Relaxed structures from a DFT study of CH on Te's site in free-standing monolayer GaTe

They can include metastable forms and reference structures, such as a clean host or a free molecule. Learned potentials proposed many of the starting structures, and made any amorphous part.

A slab (CGa72HTe71, charge +1, net moment 2 μB), relaxed in rev-vdW-DF2:
145
Lattice="24.6431 0 0 -12.3216 21.3416 0 0 0 21" pbc="T T F"
Te 0.003 2.371 7.727
Te 2.067 5.933 7.818
Te 6.172 5.943 7.83
Te 0.008 9.51 7.812
Te 4.112 9.488 7.841
Te -6.162 13.041 7.849
Te -2.053 13.049 7.84
Te 2.058 13.046 7.843
Te -4.098 16.59 7.839
Te 0.002 16.598 7.85
Te 4.107 16.594 7.843
Te 8.213 16.594 7.842
Te 12.313 16.582 7.838
Te -6.138 20.145 7.848
Te 6.142 20.138 7.806
Te 10.267 20.144 7.822
Te -2.041 20.154 7.839
Te 2.049 20.153 7.841
Te 4.107 2.386 7.863
Te 8.225 2.378 7.851
Te 12.322 2.374 7.851
Te 16.416 2.366 7.857
Te 20.536 2.362 7.864
Te -2.044 5.931 7.871
Te 10.27 5.932 7.856
Te 14.365 5.93 7.856
Te 18.466 5.937 7.871
Te -4.109 9.5 7.86
Te 8.216 9.488 7.86
Te 12.319 9.487 7.865
Te 16.422 9.493 7.855
Te 6.165 13.04 7.862
Te 10.265 13.039 7.859
Te 14.373 13.037 7.855
Te -8.212 16.586 7.856
Te -10.279 20.154 7.874
Ga 4.124 -0.002 9.082
Ga 8.237 0.003 9.114
Ga 12.326 0.001 9.127
Ga 24.618 0.035 9.098
Ga -2.019 3.533 9.091
Ga 18.477 3.548 9.1
Ga 2.016 3.561 9.1
Ga 6.171 3.579 9.103
Ga 10.275 3.564 9.135
Ga 14.366 3.56 9.135
Ga -4.105 7.122 9.099
Ga 0.031 7.147 9.085
Ga 4.111 7.114 9.109
Ga 8.217 7.118 9.132
Ga 12.316 7.117 9.141
Ga 16.405 7.128 9.131
Ga -2.036 10.682 9.114
Ga 2.061 10.676 9.116
Ga 6.158 10.668 9.137
Ga 10.264 10.672 9.141
Ga 14.369 10.673 9.141
Ga 18.473 10.678 9.135
Ga -4.105 14.224 9.127
Ga 0.005 14.226 9.124
Ga 4.107 14.228 9.128
Ga 8.215 14.231 9.137
Ga 12.319 14.219 9.132
Ga 16.427 14.215 9.135
Ga -6.149 17.769 9.114
Ga -2.05 17.784 9.124
Ga 2.058 17.783 9.124
Ga 6.158 17.781 9.116
Ga 10.265 17.784 9.109
Ga 14.363 17.767 9.102
Ga 4.108 21.322 9.114
Ga 8.195 21.303 9.086
Ga 0.029 7.132 11.548
Ga 8.208 21.311 11.547
Ga 4.115 0.003 11.56
Ga 8.229 0.005 11.574
Ga 12.327 0.002 11.583
Ga -0.02 0.446 11.555
Ga -1.669 3.332 11.563
Ga 1.662 3.351 11.553
Ga 18.541 3.548 11.57
Ga 6.107 3.576 11.566
Ga 10.259 3.562 11.593
Ga 14.382 3.558 11.593
Ga -4.073 7.068 11.57
Ga 4.075 7.058 11.566
Ga 8.207 7.113 11.59
Ga 12.315 7.114 11.598
Ga 16.413 7.123 11.59
Ga -6.16 10.666 11.593
Ga -2.034 10.673 11.573
Ga 2.058 10.667 11.573
Ga 6.147 10.655 11.596
Ga 10.262 10.674 11.599
Ga 14.371 10.675 11.598
Ga -4.106 14.223 11.583
Ga 0.005 14.223 11.582
Ga 4.109 14.228 11.586
Ga 8.221 14.248 11.596
Ga 12.319 14.23 11.59
Ga 16.421 14.23 11.593
Ga -6.154 17.774 11.573
Ga -2.052 17.785 11.581
Ga 2.061 17.785 11.582
Ga 6.165 17.788 11.573
Ga 10.296 17.843 11.567
Ga 14.334 17.823 11.567
Ga 4.117 21.325 11.573
C 0.001 2.373 12.166
Te 3.968 2.392 12.715
Te 20.676 2.367 12.713
Te -1.979 5.809 12.705
Te -10.352 20.27 12.704
Te 8.17 2.376 12.838
Te 16.471 2.364 12.831
Te 1.996 5.804 12.762
Te 18.495 5.92 12.819
Te -4.08 9.454 12.827
Te -8.237 16.635 12.832
Te -6.16 20.158 12.819
Te 10.343 20.271 12.759
Te 12.322 2.369 12.869
Te 6.143 5.925 12.86
Te 10.259 5.928 12.874
Te 14.376 5.926 12.874
Te 4.082 9.44 12.852
Te 0.007 9.478 12.851
Te 8.207 9.48 12.872
Te 12.319 9.486 12.875
Te 16.431 9.486 12.874
Te -6.158 13.044 12.87
Te -2.052 13.037 12.859
Te 2.057 13.034 12.859
Te 6.161 13.042 12.862
Te 14.372 13.049 12.875
Te 10.268 13.05 12.873
Te -4.107 16.596 12.86
Te 0.002 16.598 12.855
Te 4.116 16.602 12.859
Te 8.239 16.644 12.851
Te 12.315 16.616 12.852
Te -2.051 20.159 12.861
Te 2.06 20.159 12.859
Te 6.17 20.155 12.857
H 0.003 2.372 13.273

A slab (CGa72HTe71, net moment 1 μB), relaxed in rev-vdW-DF2:
145
Lattice="24.6431 0 0 -12.3216 21.3416 0 0 0 21" pbc="T T F"
Te 0 2.37 7.743
Te 4.112 2.372 7.83
Te 8.216 2.372 7.837
Te 16.427 2.372 7.836
Te 20.532 2.373 7.831
Te -2.058 5.929 7.833
Te 2.059 5.93 7.832
Te 6.169 5.932 7.822
Te 18.474 5.933 7.821
Te -4.11 9.486 7.836
Te 0 9.503 7.804
Te 4.11 9.486 7.837
Te -2.056 13.043 7.837
Te 2.056 13.043 7.837
Te -8.215 16.597 7.839
Te -4.108 16.596 7.838
Te 0 16.599 7.843
Te 4.108 16.596 7.838
Te 8.216 16.597 7.839
Te 12.322 16.59 7.824
Te -6.146 20.147 7.805
Te 6.146 20.146 7.804
Te -10.269 20.15 7.829
Te -2.052 20.157 7.837
Te 2.052 20.157 7.837
Te 10.27 20.15 7.83
Te 12.321 2.375 7.853
Te 10.269 5.928 7.853
Te 14.374 5.928 7.853
Te 8.215 9.486 7.854
Te 12.321 9.485 7.861
Te 16.428 9.486 7.853
Te -6.165 13.04 7.854
Te 6.165 13.04 7.855
Te 10.268 13.042 7.856
Te 14.375 13.042 7.855
Ga 0 0.023 9.096
Ga 12.321 -0.002 9.118
Ga -2.032 3.543 9.092
Ga 2.033 3.543 9.091
Ga 6.157 3.562 9.101
Ga 10.262 3.554 9.127
Ga 14.381 3.554 9.127
Ga 18.485 3.563 9.1
Ga 0 7.134 9.08
Ga 4.112 7.108 9.101
Ga 8.21 7.111 9.124
Ga 12.321 7.111 9.132
Ga 16.433 7.111 9.123
Ga 20.531 7.108 9.1
Ga -6.156 10.667 9.128
Ga -2.05 10.669 9.107
Ga 2.05 10.669 9.107
Ga 6.157 10.667 9.129
Ga 10.266 10.672 9.133
Ga 14.377 10.672 9.133
Ga -8.215 14.234 9.129
Ga -4.106 14.228 9.119
Ga 0 14.224 9.114
Ga 4.106 14.228 9.119
Ga 8.215 14.234 9.13
Ga 12.322 14.233 9.126
Ga -6.161 17.789 9.109
Ga -2.056 17.786 9.115
Ga 2.056 17.786 9.114
Ga 6.161 17.789 9.109
Ga 10.275 17.785 9.103
Ga 14.368 17.785 9.104
Ga -8.199 21.33 9.081
Ga -4.112 21.338 9.108
Ga 4.111 21.338 9.107
Ga 8.199 21.329 9.081
Ga 0.001 0.438 11.549
Ga -1.671 3.334 11.548
Ga 1.674 3.335 11.546
Ga 0.001 7.12 11.541
Ga -8.21 21.337 11.542
Ga 8.21 21.336 11.541
Ga 8.202 -0.001 11.565
Ga 12.322 0 11.575
Ga 16.442 -0.001 11.564
Ga 6.091 3.56 11.558
Ga 10.245 3.552 11.585
Ga 14.397 3.552 11.584
Ga 18.551 3.56 11.557
Ga 4.077 7.052 11.558
Ga 8.2 7.105 11.581
Ga 12.322 7.108 11.589
Ga 16.443 7.105 11.58
Ga 20.566 7.053 11.557
Ga -6.146 10.653 11.586
Ga -2.048 10.66 11.564
Ga 2.048 10.66 11.565
Ga 6.146 10.654 11.587
Ga 10.263 10.673 11.591
Ga 14.38 10.673 11.59
Ga -8.222 14.25 11.587
Ga -4.107 14.227 11.576
Ga 0 14.221 11.572
Ga 4.107 14.227 11.576
Ga 8.222 14.25 11.588
Ga 12.321 14.244 11.583
Ga -6.167 17.795 11.566
Ga -2.059 17.787 11.572
Ga 2.059 17.787 11.572
Ga 6.167 17.795 11.566
Ga 10.306 17.843 11.56
Ga 14.337 17.843 11.56
C 0.001 2.37 12.15
Te 3.968 2.376 12.737
Te 20.675 2.376 12.735
Te -1.99 5.804 12.733
Te 1.99 5.804 12.734
Te -10.343 20.273 12.741
Te 10.343 20.273 12.74
Te 8.161 2.37 12.838
Te 16.482 2.37 12.837
Te -4.08 9.44 12.838
Te 4.08 9.44 12.839
Te 0 9.473 12.844
Te -2.055 13.032 12.846
Te 2.054 13.032 12.846
Te -8.24 16.645 12.84
Te -4.116 16.602 12.846
Te 0 16.599 12.842
Te 4.116 16.603 12.846
Te 8.24 16.646 12.84
Te -6.171 20.162 12.846
Te -2.061 20.161 12.846
Te 2.062 20.162 12.845
Te 6.171 20.162 12.845
Te 12.322 2.37 12.85
Te 6.141 5.916 12.854
Te 10.259 5.924 12.86
Te 14.385 5.924 12.859
Te 18.502 5.916 12.853
Te 8.206 9.478 12.861
Te 12.322 9.484 12.862
Te 16.437 9.478 12.86
Te -6.16 13.042 12.851
Te 6.16 13.042 12.852
Te 10.27 13.051 12.862
Te 14.374 13.051 12.861
Te 12.322 16.623 12.857
H 0.003 2.372 13.257

A slab (CGa72HTe71, charge -1), relaxed in rev-vdW-DF2:
145
Lattice="24.6431 0 0 -12.3216 21.3416 0 0 0 21" pbc="T T F"
Te 0 2.371 7.639
Te 4.084 2.377 7.851
Te 8.204 2.374 7.89
Te 12.321 2.375 7.9
Te 16.438 2.374 7.891
Te 20.559 2.378 7.851
Te -2.048 5.905 7.851
Te 2.048 5.906 7.85
Te 6.157 5.926 7.875
Te 10.266 5.927 7.902
Te 14.376 5.927 7.902
Te 18.485 5.926 7.875
Te -4.105 9.475 7.891
Te 0 9.488 7.856
Te 4.105 9.475 7.891
Te 8.212 9.484 7.902
Te 12.321 9.485 7.907
Te 16.43 9.484 7.902
Te -6.164 13.04 7.901
Te -2.055 13.042 7.885
Te 2.055 13.042 7.885
Te 6.164 13.04 7.901
Te 10.268 13.044 7.902
Te 14.375 13.044 7.902
Te -8.222 16.606 7.89
Te -4.108 16.597 7.885
Te 0 16.599 7.889
Te 4.108 16.597 7.885
Te 8.222 16.606 7.891
Te 12.321 16.602 7.875
Te -10.285 20.172 7.851
Te -6.159 20.154 7.855
Te -2.053 20.157 7.885
Te 2.052 20.157 7.885
Te 6.158 20.154 7.855
Te 10.285 20.172 7.851
Ga 4.095 0.006 9.124
Ga 20.547 0.006 9.124
Ga 0 0.102 9.129
Ga -1.965 3.506 9.129
Ga 1.965 3.506 9.128
Ga 6.119 3.547 9.146
Ga 18.524 3.547 9.146
Ga -4.078 7.082 9.146
Ga 0 7.101 9.125
Ga 4.078 7.082 9.146
Ga -10.281 17.825 9.146
Ga 10.28 17.825 9.146
Ga 10.256 3.55 9.173
Ga 14.387 3.55 9.173
Ga 8.198 7.104 9.168
Ga 12.321 7.109 9.178
Ga 16.444 7.104 9.168
Ga -6.149 10.663 9.173
Ga -2.044 10.661 9.153
Ga 2.043 10.661 9.153
Ga 6.149 10.664 9.173
Ga 10.263 10.673 9.178
Ga 14.379 10.673 9.178
Ga -8.215 14.241 9.173
Ga -4.105 14.229 9.165
Ga 0 14.224 9.161
Ga 4.104 14.229 9.165
Ga 8.214 14.241 9.173
Ga 12.321 14.246 9.169
Ga -6.164 17.798 9.152
Ga -2.057 17.786 9.161
Ga 2.056 17.786 9.161
Ga 6.163 17.798 9.153
Ga -4.121 21.337 9.152
Ga 0 21.339 9.165
Ga 4.12 21.337 9.152
Ga 4.085 0.013 11.581
Ga 8.193 -0.002 11.61
Ga 12.321 -0.002 11.621
Ga 16.45 -0.002 11.61
Ga 20.558 0.013 11.581
Ga 0 0.464 11.577
Ga -1.652 3.324 11.578
Ga 1.651 3.325 11.576
Ga 6.057 3.545 11.603
Ga 10.24 3.548 11.63
Ga 14.403 3.548 11.63
Ga 18.585 3.545 11.603
Ga -4.046 7.03 11.603
Ga 4.045 7.03 11.603
Ga 0 7.087 11.582
Ga 8.189 7.099 11.625
Ga 12.321 7.106 11.635
Ga 16.454 7.099 11.626
Ga -6.14 10.651 11.631
Ga -2.042 10.653 11.61
Ga 2.041 10.653 11.61
Ga 6.139 10.651 11.631
Ga 10.261 10.674 11.635
Ga 14.381 10.674 11.635
Ga -4.106 14.228 11.622
Ga 0 14.221 11.619
Ga 4.106 14.228 11.622
Ga -8.221 14.256 11.631
Ga 8.22 14.256 11.631
Ga 12.321 14.257 11.626
Ga -6.17 17.804 11.61
Ga -2.059 17.788 11.619
Ga 2.059 17.788 11.619
Ga 6.17 17.804 11.61
Ga -10.31 17.879 11.602
Ga 10.309 17.879 11.603
C 0 2.371 12.255
Te 3.952 2.378 12.811
Te 20.69 2.378 12.811
Te -1.983 5.791 12.811
Te 1.983 5.791 12.811
Te -10.352 20.285 12.811
Te 10.351 20.286 12.811
Te 8.153 2.371 12.875
Te 12.321 2.371 12.895
Te 16.49 2.371 12.875
Te 6.13 5.911 12.89
Te 10.256 5.924 12.902
Te 14.387 5.924 12.902
Te 18.512 5.911 12.891
Te -4.077 9.432 12.876
Te 4.077 9.432 12.876
Te 0 9.457 12.881
Te 8.204 9.477 12.902
Te 12.321 9.485 12.907
Te 16.438 9.477 12.902
Te -6.161 13.042 12.895
Te -2.054 13.031 12.89
Te 2.054 13.031 12.89
Te 6.16 13.042 12.895
Te 10.27 13.054 12.902
Te 14.373 13.054 12.902
Te -4.118 16.604 12.89
Te 0 16.599 12.889
Te 4.117 16.604 12.89
Te 12.321 16.633 12.891
Te -8.245 16.652 12.876
Te 8.245 16.652 12.876
Te -6.185 20.169 12.881
Te -2.063 20.162 12.89
Te 2.063 20.162 12.89
Te 6.184 20.169 12.881
H 0 2.372 13.361
